Relaxed structures: Pm-3m ScPt3(111) on Fm-3m CaF2(111)

3 cells of ScPt3(111) on 7 of CaF2(111), with [11-2] along [2-31]; the film is strained by +4.3% and +4.3% in the plane and −3.0% along its normal. The learned potential PET-MAD placed the film on the substrate, for up to three pairs of terminations. DFT then relaxed up to 6 Å on each side of the interface, with the rest of the substrate held and the rest of the film rigid, and the same atoms of each slab alone.

The interface (42 Ca, 84 F, 54 Pt and 18 Sc atoms), relaxed in r2SCAN+rVV10:
198
Lattice="-1.9187 9.9698 0 -7.6747 -6.6465 0 0 0 44.8" pbc="T T F"
F -5.752 -3.321 7.006
F -7.67 0.002 7.006
F -3.833 0.002 7.006
F -9.589 3.325 7.006
F -5.752 3.325 7.006
F -1.914 3.325 7.006
F -3.833 6.649 7.006
Ca -7.673 -2.217 7.815
Ca -3.835 -2.217 7.815
Ca -5.754 1.106 7.815
Ca -1.917 1.106 7.815
Ca -7.673 4.429 7.815
Ca -3.835 4.429 7.815
Ca -1.917 7.753 7.815
F -7.67 -4.431 8.605
F -5.752 -1.108 8.605
F -1.914 -1.108 8.605
F -7.67 2.216 8.605
F -3.833 2.216 8.605
F -5.752 5.539 8.605
F -1.914 5.539 8.605
F -7.674 -2.216 10.148
F -3.837 -2.216 10.148
F -5.756 1.107 10.148
F -1.918 1.107 10.148
F -7.674 4.431 10.148
F -3.837 4.43 10.148
F -1.918 7.754 10.148
Ca -7.678 -4.432 10.931
Ca -5.76 -1.108 10.931
Ca -1.922 -1.108 10.931
Ca -7.678 2.215 10.931
Ca -3.841 2.215 10.931
Ca -5.76 5.538 10.931
Ca -1.922 5.538 10.931
F -5.756 -3.325 11.72
F -7.675 -0.002 11.72
F -3.837 -0.002 11.72
F -5.756 3.322 11.72
F -1.919 3.322 11.72
F -3.837 6.645 11.72
F -1.919 9.968 11.72
F -7.675 -4.431 13.291
F -5.756 -1.108 13.291
F -1.919 -1.108 13.291
F -7.675 2.216 13.291
F -3.837 2.216 13.291
F -5.756 5.539 13.291
F -1.919 5.539 13.291
Ca -5.756 -3.323 14.075
Ca -7.675 0 14.075
Ca -3.837 0 14.075
Ca 0 0 14.075
Ca -5.756 3.323 14.075
Ca -1.919 3.323 14.075
Ca -3.837 6.646 14.075
F -7.675 -2.216 14.858
F -3.837 -2.216 14.858
F -5.756 1.108 14.858
F -1.919 1.108 14.858
F -7.675 4.431 14.858
F -3.837 4.431 14.858
F -1.919 7.754 14.858
F -5.756 -3.323 16.424
F -7.675 0 16.424
F -3.837 0 16.424
F 0 0 16.424
F -5.756 3.323 16.424
F -1.919 3.323 16.424
F -3.837 6.646 16.424
Ca -7.675 -2.216 17.208
Ca -3.837 -2.216 17.208
Ca -5.756 1.108 17.208
Ca -1.919 1.108 17.208
Ca -7.675 4.431 17.208
Ca -3.837 4.431 17.208
Ca -1.919 7.754 17.208
F -7.675 -4.431 17.991
F -5.756 -1.108 17.991
F -1.919 -1.108 17.991
F -7.675 2.216 17.991
F -3.837 2.216 17.991
F -5.756 5.539 17.991
F -1.919 5.539 17.991
F -7.663 -2.214 19.548
F -7.675 4.431 19.544
F -3.843 4.421 19.549
F -1.926 7.764 19.549
F -3.81 -2.236 19.569
F -5.788 1.093 19.569
F -1.916 1.143 19.569
Ca -7.677 -4.38 20.349
Ca -5.762 -1.113 20.332
Ca -1.913 -1.109 20.331
Ca -7.719 2.189 20.348
Ca -3.841 2.222 20.331
Ca -5.712 5.516 20.349
Ca -1.919 5.539 20.334
F -7.66 -6.554 21.109
F -5.685 -3.383 21.111
F -3.839 0 21.088
F -5.844 3.291 21.108
F -7.752 -0.061 21.179
F -1.934 3.42 21.179
F -3.746 6.612 21.178
F -5.804 -1.154 22.589
F -1.857 -1.124 22.587
F -3.854 2.279 22.589
F -7.72 -4.173 22.742
F -7.877 2.05 22.738
F -5.513 5.449 22.739
F -1.92 5.539 23.199
Ca -7.705 -6.47 23.396
Ca -5.59 -3.384 23.4
Ca -3.837 0.001 23.407
Ca -5.894 3.209 23.394
Ca -7.557 -0.062 23.635
Ca -2.034 3.252 23.64
Ca -3.843 6.782 23.635
F -7.674 4.431 23.888
F -3.835 -2.139 24.043
F -5.694 1.068 24.04
F -1.985 1.072 24.046
F -6.954 -2.111 24.695
F -4.119 3.753 24.692
F -2.375 8.338 24.692
Sc -6.472 -2.199 26.678
Sc -4.42 3.382 26.677
Sc -2.534 8.785 26.677
Pt -7.37 -5.029 26.762
Pt -3.525 -1.681 26.763
Pt -8.212 0.077 26.825
Pt -5.424 0.576 26.754
Pt -2.528 1.105 26.762
Pt -7.293 2.753 26.765
Pt -1.581 3.753 26.826
Pt -6.405 5.601 26.767
Pt -3.602 6.131 26.817
Pt -5.132 -1.1 28.939
Pt -2.232 -0.572 28.947
Sc -6.993 1.136 28.933
Pt -4.136 1.676 28.941
Sc -1.26 2.171 28.933
Pt -8.948 3.302 28.947
Pt -6.056 3.892 28.95
Sc -5.144 6.661 28.932
Pt -6.087 -3.869 28.951
Pt -7.991 -1.664 28.954
Pt -3.19 4.433 28.955
Pt -2.23 7.199 28.954
Pt -7.665 -3.324 31.155
Pt -4.788 -2.771 31.155
Pt -6.706 -0.555 31.155
Sc -3.828 -0.001 31.155
Pt -0.95 0.553 31.155
Pt -8.625 1.661 31.155
Pt -5.747 2.214 31.155
Pt -2.869 2.768 31.155
Sc -7.665 4.43 31.155
Pt -4.787 4.984 31.155
Sc -1.909 5.538 31.155
Pt -3.828 7.753 31.155
Pt -7.346 -4.986 33.381
Sc -6.386 -2.217 33.381
Pt -3.508 -1.663 33.381
Pt -8.305 -0.001 33.381
Pt -5.427 0.553 33.381
Pt -2.549 1.107 33.381
Pt -7.346 2.768 33.381
Sc -4.468 3.322 33.381
Pt -1.59 3.876 33.381
Pt -6.386 5.538 33.381
Pt -3.508 6.092 33.381
Sc -2.549 8.861 33.381
Pt -6.066 -3.882 35.592
Pt -7.993 -1.659 35.592
Pt -5.104 -1.103 35.59
Pt -2.236 -0.551 35.592
Sc -7.03 1.106 35.614
Pt -4.147 1.657 35.592
Sc -1.274 2.213 35.614
Pt -8.941 3.329 35.59
Pt -6.074 3.88 35.592
Pt -3.185 4.436 35.59
Sc -5.112 6.645 35.614
Pt -2.229 7.195 35.592
Pt -7.716 -3.364 37.779
Pt -4.727 -2.788 37.779
Pt -6.72 -0.489 37.779
Sc -3.83 0 37.789
Pt -0.964 0.619 37.779
Pt -8.564 1.643 37.779
Pt -5.797 2.175 37.779
Pt -2.808 2.75 37.779
Sc -7.667 4.431 37.789
Pt -4.801 5.05 37.779
Sc -1.911 5.539 37.789
Pt -3.879 7.713 37.779

The strained slab of Pm-3m ScPt3(111) alone (54 Pt and 18 Sc atoms), relaxed in r2SCAN+rVV10:
72
Lattice="-1.9187 9.9698 0 -7.6747 -6.6465 0 0 0 25.6" pbc="T T F"
Pt -7.378 -4.973 7.302
Sc -6.399 -2.211 7.294
Pt -3.507 -1.713 7.312
Pt -8.272 0.04 7.312
Pt -5.46 0.565 7.302
Pt -2.516 1.148 7.312
Pt -7.345 2.718 7.312
Sc -4.48 3.328 7.294
Pt -1.589 3.826 7.312
Pt -6.353 5.579 7.312
Pt -3.541 6.104 7.302
Sc -2.561 8.867 7.294
Sc -7.028 1.108 9.449
Sc -1.272 2.216 9.449
Sc -5.109 6.647 9.449
Pt -6.075 -3.871 9.481
Pt -7.992 -1.66 9.485
Pt -5.117 -1.107 9.481
Pt -2.236 -0.552 9.485
Pt -4.156 1.667 9.481
Pt -8.955 3.324 9.481
Pt -6.073 3.879 9.485
Pt -3.199 4.431 9.481
Pt -2.237 7.206 9.481
Pt -7.67 -3.322 11.688
Pt -4.792 -2.768 11.688
Pt -6.711 -0.553 11.688
Sc -3.833 0.001 11.688
Pt -0.955 0.555 11.688
Pt -8.63 1.663 11.688
Pt -5.752 2.216 11.688
Pt -2.874 2.77 11.688
Sc -7.67 4.432 11.688
Pt -4.792 4.986 11.688
Sc -1.914 5.54 11.688
Pt -3.833 7.755 11.688
Pt -7.351 -4.984 13.913
Sc -6.391 -2.215 13.913
Pt -3.513 -1.661 13.913
Pt -8.31 0.001 13.913
Pt -5.432 0.555 13.913
Pt -2.554 1.109 13.913
Pt -7.351 2.77 13.913
Sc -4.472 3.324 13.913
Pt -1.594 3.878 13.913
Pt -6.391 5.54 13.913
Pt -3.513 6.094 13.913
Sc -2.554 8.863 13.913
Pt -6.071 -3.88 16.124
Pt -7.997 -1.657 16.125
Pt -5.108 -1.1 16.122
Pt -2.241 -0.549 16.125
Sc -7.035 1.108 16.146
Pt -4.152 1.659 16.124
Sc -1.279 2.216 16.146
Pt -8.945 3.33 16.122
Pt -6.079 3.882 16.125
Pt -3.189 4.438 16.122
Sc -5.117 6.646 16.146
Pt -2.233 7.197 16.124
Pt -7.721 -3.362 18.311
Pt -4.732 -2.787 18.312
Pt -6.725 -0.487 18.311
Sc -3.834 0.002 18.322
Pt -0.969 0.621 18.311
Pt -8.569 1.645 18.312
Pt -5.802 2.177 18.311
Pt -2.813 2.752 18.312
Sc -7.672 4.433 18.322
Pt -4.806 5.052 18.311
Sc -1.916 5.541 18.322
Pt -3.883 7.715 18.311
